Relaxed structures: Fm-3m TiC(100) on F-43m ZnSe(110)

12 cells of TiC(100) on 5 of ZnSe(110), with [02-1] along [1-11]; the film is strained by +3.2% and −2.7% in the plane and +0.1% along its normal. The learned potential PET-MAD placed the film on the substrate, for up to three pairs of terminations. DFT then relaxed up to 6 Å on each side of the interface, with the rest of the substrate held and the rest of the film rigid, and the same atoms of each slab alone.

The interface (72 C, 50 Se, 72 Ti and 50 Zn atoms), relaxed in r2SCAN+rVV10:
244
Lattice="-7.9828 5.6447 0 -3.9914 -11.2894 0 0 0 44.8" pbc="T T F"
Se -7.986 -6.933 6.814
Se -3.995 -6.933 6.814
Se -7.986 -1.288 6.814
Se -3.995 -1.288 6.814
Se -7.986 4.356 6.814
Zn -5.992 -8.054 7.447
Zn -9.983 -2.409 7.447
Zn -5.992 -2.409 7.447
Zn -2 -2.409 7.447
Zn -5.992 3.236 7.447
Zn -7.982 -5.657 8.883
Zn -3.991 -5.657 8.883
Zn -7.982 -0.012 8.883
Zn -3.991 -0.012 8.883
Zn -7.982 5.633 8.883
Se -9.979 -4.237 8.985
Se -5.988 -4.237 8.985
Se -1.996 -4.237 8.985
Se -5.988 1.408 8.985
Se -1.996 1.408 8.985
Se -7.982 -7.038 10.939
Se -3.991 -7.038 10.939
Se -7.982 -1.393 10.939
Se -3.991 -1.393 10.939
Se -7.982 4.252 10.939
Zn -5.986 -8.457 10.983
Zn -9.977 -2.812 10.983
Zn -5.986 -2.812 10.983
Zn -1.994 -2.812 10.983
Zn -5.986 2.833 10.983
Zn -7.983 -5.645 12.953
Zn -3.991 -5.645 12.953
Se -9.979 -4.234 12.953
Se -5.987 -4.234 12.953
Se -1.996 -4.234 12.953
Zn -7.983 0 12.953
Zn -3.991 0 12.953
Zn 0 0 12.953
Se -5.987 1.411 12.953
Se -1.996 1.411 12.953
Zn -5.987 -8.467 14.948
Se -7.983 -7.056 14.948
Se -3.991 -7.056 14.948
Zn -9.979 -2.822 14.948
Zn -5.987 -2.822 14.948
Zn -1.996 -2.822 14.948
Se -7.983 -1.411 14.948
Se -3.991 -1.411 14.948
Zn -5.987 2.822 14.948
Se -7.983 4.234 14.948
Zn -7.983 -5.645 16.944
Zn -3.991 -5.645 16.944
Se -9.979 -4.234 16.944
Se -5.987 -4.234 16.944
Se -1.996 -4.234 16.944
Zn -7.983 0 16.944
Zn -3.991 0 16.944
Zn 0 0 16.944
Se -5.987 1.411 16.944
Se -1.996 1.411 16.944
Zn -5.987 -8.467 18.94
Se -7.983 -7.056 18.94
Se -3.991 -7.056 18.94
Zn -9.979 -2.822 18.94
Zn -5.987 -2.822 18.94
Zn -1.996 -2.822 18.94
Se -7.983 -1.411 18.94
Se -3.991 -1.411 18.94
Zn -5.987 2.822 18.94
Se -7.983 4.234 18.94
Se -1.975 -4.322 20.831
Se -1.987 1.348 20.844
Zn -8.04 -5.583 20.906
Se -5.973 -4.312 20.899
Se -10.007 -4.187 20.92
Se -6.009 1.429 20.931
Zn -11.933 -5.665 20.951
Zn -3.96 -5.721 20.99
Zn -7.95 -0.06 20.997
Zn -4.032 0.011 20.958
Zn -1.842 -2.762 22.64
Zn -6.005 -8.481 22.736
Zn -6.021 -2.738 22.678
Se -7.976 -7.034 22.902
Se -3.966 -1.555 22.878
Zn -6.06 2.933 22.885
Zn -10.101 -2.867 23.008
Se -8.032 -1.525 23.004
Se -8.007 4.367 23.018
Se -4.041 -7 23.067
Se -1.7 -4.129 24.576
Se -5.989 1.225 24.584
Se -10.069 -4.47 24.73
Se -2.494 1.444 24.672
Zn -4.362 -10.804 25.006
Zn -3.544 -5.489 25.045
Zn -4.455 -0.54 25.017
Zn -7.951 -0.104 25.029
Zn -7.226 -6.733 25.137
Se -5.938 -4.37 25.189
C -4.942 -1.21 26.996
C -7.051 -6.917 27.103
C -6.026 -4.053 27.148
C -8.031 -0.313 27.101
Ti -6.023 -8.793 27.213
C -4.011 -7.84 27.172
C -3.075 -5.048 27.168
C -0.943 0.599 27.181
Ti -5.969 0.69 27.213
Ti -9.017 1.627 27.24
C -10.004 -5.991 27.298
Ti -4.994 -5.991 27.306
Ti -8.09 -4.998 27.295
Ti -10.965 -4.07 27.251
C -8.972 -3.091 27.269
Ti -3.966 -3.093 27.272
Ti -7.059 -2.162 27.269
C -2.013 -2.163 27.252
Ti -10.013 -1.264 27.32
Ti -2.948 -0.291 27.326
C -4.028 1.585 27.307
C -7.037 2.542 27.272
Ti -5.059 3.446 27.349
Ti -7.973 4.382 27.376
C -4.022 -3.121 29.326
C -6.986 -2.17 29.322
C -5.999 -8.771 29.35
Ti -4.026 -7.849 29.402
Ti -7.009 -6.897 29.404
C -5.027 -5.952 29.355
Ti -10.001 -5.947 29.429
C -7.999 -5.01 29.354
Ti -3.011 -5.013 29.39
C -10.996 -4.061 29.385
Ti -6.008 -4.07 29.373
Ti -9.013 -3.125 29.4
Ti -2.016 -2.188 29.413
C -10.004 -1.238 29.36
Ti -5.015 -1.231 29.396
Ti -7.993 -0.285 29.38
C -3.007 -0.305 29.376
C -6.016 0.624 29.361
Ti -0.994 0.645 29.412
C -9.01 1.565 29.36
Ti -4.003 1.575 29.395
Ti -7.016 2.499 29.419
C -5.005 3.457 29.395
C -8.004 4.4 29.413
Ti -6.009 -8.773 31.545
C -4.012 -7.826 31.529
C -7.005 -6.891 31.52
C -9.996 -5.947 31.547
Ti -5.009 -5.948 31.539
Ti -7.999 -5.005 31.546
C -3.024 -5.009 31.519
C -6.009 -4.065 31.509
C -8.994 -3.122 31.533
Ti -4.016 -3.127 31.542
Ti -7.011 -2.185 31.536
C -2.022 -2.193 31.537
Ti -9.997 -1.244 31.543
C -5.008 -1.246 31.51
C -8.007 -0.312 31.518
Ti -3.015 -0.303 31.547
Ti -6.007 0.636 31.541
C -1.02 0.637 31.534
Ti -9.008 1.574 31.546
C -4.01 1.574 31.547
C -7.007 2.511 31.541
Ti -5.007 3.455 31.548
Ti -10.994 -4.066 31.551
Ti -8.004 4.397 31.552
C -6.008 -8.773 33.703
Ti -4.013 -7.831 33.695
Ti -7.006 -6.89 33.695
C -5.01 -5.951 33.703
Ti -10 -5.949 33.695
C -8.004 -5.01 33.703
Ti -3.015 -5.008 33.695
C -10.998 -4.07 33.703
Ti -6.008 -4.067 33.695
Ti -9.002 -3.127 33.695
C -4.013 -3.129 33.703
C -7.006 -2.188 33.703
Ti -2.017 -2.186 33.695
C -10 -1.247 33.703
Ti -5.01 -1.245 33.695
Ti -8.004 -0.304 33.695
C -3.015 -0.306 33.703
C -6.008 0.634 33.703
Ti -1.019 0.637 33.695
C -9.002 1.575 33.703
Ti -4.013 1.577 33.695
Ti -7.006 2.518 33.695
C -5.01 3.457 33.703
C -8.004 4.398 33.703
Ti -6.008 -8.771 35.837
Ti -5.01 -5.948 35.837
Ti -8.003 -5.007 35.837
Ti -10.997 -4.067 35.837
Ti -4.012 -3.126 35.837
Ti -7.005 -2.185 35.837
Ti -9.999 -1.244 35.837
Ti -3.014 -0.303 35.837
Ti -6.008 0.637 35.837
Ti -9.001 1.578 35.837
Ti -5.01 3.46 35.837
Ti -8.003 4.4 35.837
C -4.015 -7.832 35.855
C -7.008 -6.892 35.855
C -10.002 -5.951 35.855
C -3.017 -5.01 35.855
C -6.011 -4.069 35.855
C -9.004 -3.129 35.855
C -2.019 -2.188 35.855
C -5.013 -1.247 35.855
C -8.006 -0.306 35.855
C -1.021 0.635 35.855
C -4.015 1.575 35.855
C -7.008 2.516 35.855
Ti -4.013 -7.831 37.926
Ti -7.006 -6.89 37.926
Ti -10 -5.949 37.926
Ti -3.015 -5.008 37.926
Ti -6.009 -4.068 37.926
Ti -9.002 -3.127 37.926
Ti -2.017 -2.186 37.926
Ti -5.011 -1.245 37.926
Ti -8.004 -0.304 37.926
Ti -1.019 0.636 37.926
Ti -4.013 1.577 37.926
Ti -7.006 2.518 37.926
C -6.009 -8.773 38.026
C -5.011 -5.95 38.026
C -8.005 -5.009 38.026
C -10.998 -4.069 38.026
C -4.013 -3.128 38.026
C -7.007 -2.187 38.026
C -10.001 -1.246 38.026
C -3.016 -0.305 38.026
C -6.009 0.635 38.026
C -9.003 1.576 38.026
C -5.011 3.458 38.026
C -8.005 4.399 38.026

The strained slab of Fm-3m TiC(100) alone (72 C and 72 Ti atoms), relaxed in r2SCAN+rVV10:
144
Lattice="-7.9828 5.6447 0 -3.9914 -11.2894 0 0 0 24" pbc="T T F"
C -4.015 -7.832 6.575
C -7.008 -6.891 6.575
C -10.002 -5.95 6.575
C -3.017 -5.009 6.575
C -6.011 -4.068 6.575
C -9.004 -3.128 6.575
C -2.019 -2.187 6.575
C -5.013 -1.246 6.575
C -8.006 -0.305 6.575
C -1.021 0.635 6.575
C -4.015 1.576 6.575
C -7.008 2.517 6.575
Ti -6.01 -8.772 6.678
Ti -5.012 -5.95 6.678
Ti -8.006 -5.009 6.678
Ti -10.999 -4.068 6.678
Ti -4.014 -3.127 6.678
Ti -7.008 -2.186 6.678
Ti -10.001 -1.246 6.678
Ti -3.016 -0.305 6.678
Ti -6.01 0.636 6.678
Ti -9.004 1.577 6.678
Ti -5.012 3.458 6.678
Ti -8.006 4.399 6.678
C -6.01 -8.772 8.751
Ti -4.014 -7.831 8.781
Ti -7.008 -6.89 8.781
Ti -10.001 -5.95 8.781
C -5.012 -5.95 8.751
C -8.006 -5.009 8.751
Ti -3.016 -5.009 8.781
C -10.999 -4.068 8.751
Ti -6.01 -4.068 8.781
Ti -9.004 -3.127 8.781
C -4.014 -3.127 8.751
C -7.008 -2.187 8.751
Ti -2.019 -2.186 8.781
C -10.001 -1.246 8.751
Ti -5.012 -1.246 8.781
Ti -8.006 -0.305 8.781
C -3.017 -0.305 8.751
C -6.01 0.636 8.751
Ti -1.021 0.636 8.781
C -9.004 1.577 8.751
Ti -4.014 1.577 8.781
Ti -7.008 2.518 8.781
C -5.012 3.458 8.751
C -8.006 4.399 8.751
Ti -6.01 -8.772 10.927
C -4.014 -7.832 10.911
C -7.008 -6.891 10.911
C -10.001 -5.95 10.911
Ti -5.012 -5.95 10.927
Ti -8.006 -5.009 10.927
C -3.016 -5.009 10.911
Ti -10.999 -4.068 10.927
C -6.01 -4.069 10.911
C -9.003 -3.128 10.911
Ti -4.014 -3.128 10.927
Ti -7.008 -2.187 10.927
C -2.018 -2.187 10.911
Ti -10.001 -1.246 10.927
C -5.012 -1.246 10.911
C -8.005 -0.305 10.911
Ti -3.016 -0.305 10.927
Ti -6.01 0.635 10.927
C -1.021 0.635 10.911
Ti -9.004 1.576 10.927
C -4.014 1.576 10.911
C -7.008 2.517 10.911
Ti -5.012 3.458 10.927
Ti -8.006 4.399 10.927
C -6.01 -8.774 13.085
Ti -4.014 -7.831 13.077
Ti -7.007 -6.89 13.077
C -5.012 -5.951 13.085
Ti -10.001 -5.949 13.077
C -8.005 -5.011 13.085
Ti -3.016 -5.008 13.077
C -10.999 -4.07 13.085
Ti -6.01 -4.068 13.077
Ti -9.003 -3.127 13.077
C -4.014 -3.129 13.085
C -7.008 -2.188 13.085
Ti -2.018 -2.186 13.077
C -10.001 -1.247 13.085
Ti -5.012 -1.245 13.077
Ti -8.005 -0.305 13.077
C -3.016 -0.307 13.085
C -6.01 0.634 13.085
Ti -1.02 0.636 13.077
C -9.003 1.575 13.085
Ti -4.014 1.577 13.077
Ti -7.007 2.518 13.077
C -5.012 3.456 13.085
C -8.005 4.397 13.085
Ti -6.009 -8.771 15.22
C -4.016 -7.833 15.237
C -7.01 -6.892 15.237
C -10.003 -5.951 15.237
Ti -5.011 -5.949 15.22
Ti -8.005 -5.008 15.22
C -3.018 -5.01 15.237
Ti -10.998 -4.067 15.22
C -6.012 -4.07 15.237
C -9.005 -3.129 15.237
Ti -4.013 -3.126 15.22
Ti -7.007 -2.185 15.22
C -2.02 -2.188 15.237
Ti -10 -1.245 15.22
C -5.014 -1.247 15.237
C -8.008 -0.306 15.237
Ti -3.015 -0.304 15.22
Ti -6.009 0.637 15.22
C -1.023 0.634 15.237
Ti -9.002 1.578 15.22
C -4.016 1.575 15.237
C -7.01 2.516 15.237
Ti -5.011 3.459 15.22
Ti -8.005 4.4 15.22
Ti -4.014 -7.831 17.308
Ti -7.008 -6.89 17.308
Ti -10.001 -5.949 17.308
Ti -3.016 -5.009 17.308
Ti -6.01 -4.068 17.308
Ti -9.004 -3.127 17.308
Ti -2.018 -2.186 17.308
Ti -5.012 -1.246 17.308
Ti -8.006 -0.305 17.308
Ti -1.021 0.636 17.308
Ti -4.014 1.577 17.308
Ti -7.008 2.518 17.308
C -6.01 -8.773 17.408
C -5.013 -5.95 17.408
C -8.006 -5.01 17.408
C -11 -4.069 17.408
C -4.015 -3.128 17.408
C -7.008 -2.187 17.408
C -10.002 -1.247 17.408
C -3.017 -0.306 17.408
C -6.01 0.635 17.408
C -9.004 1.576 17.408
C -5.013 3.457 17.408
C -8.006 4.398 17.408
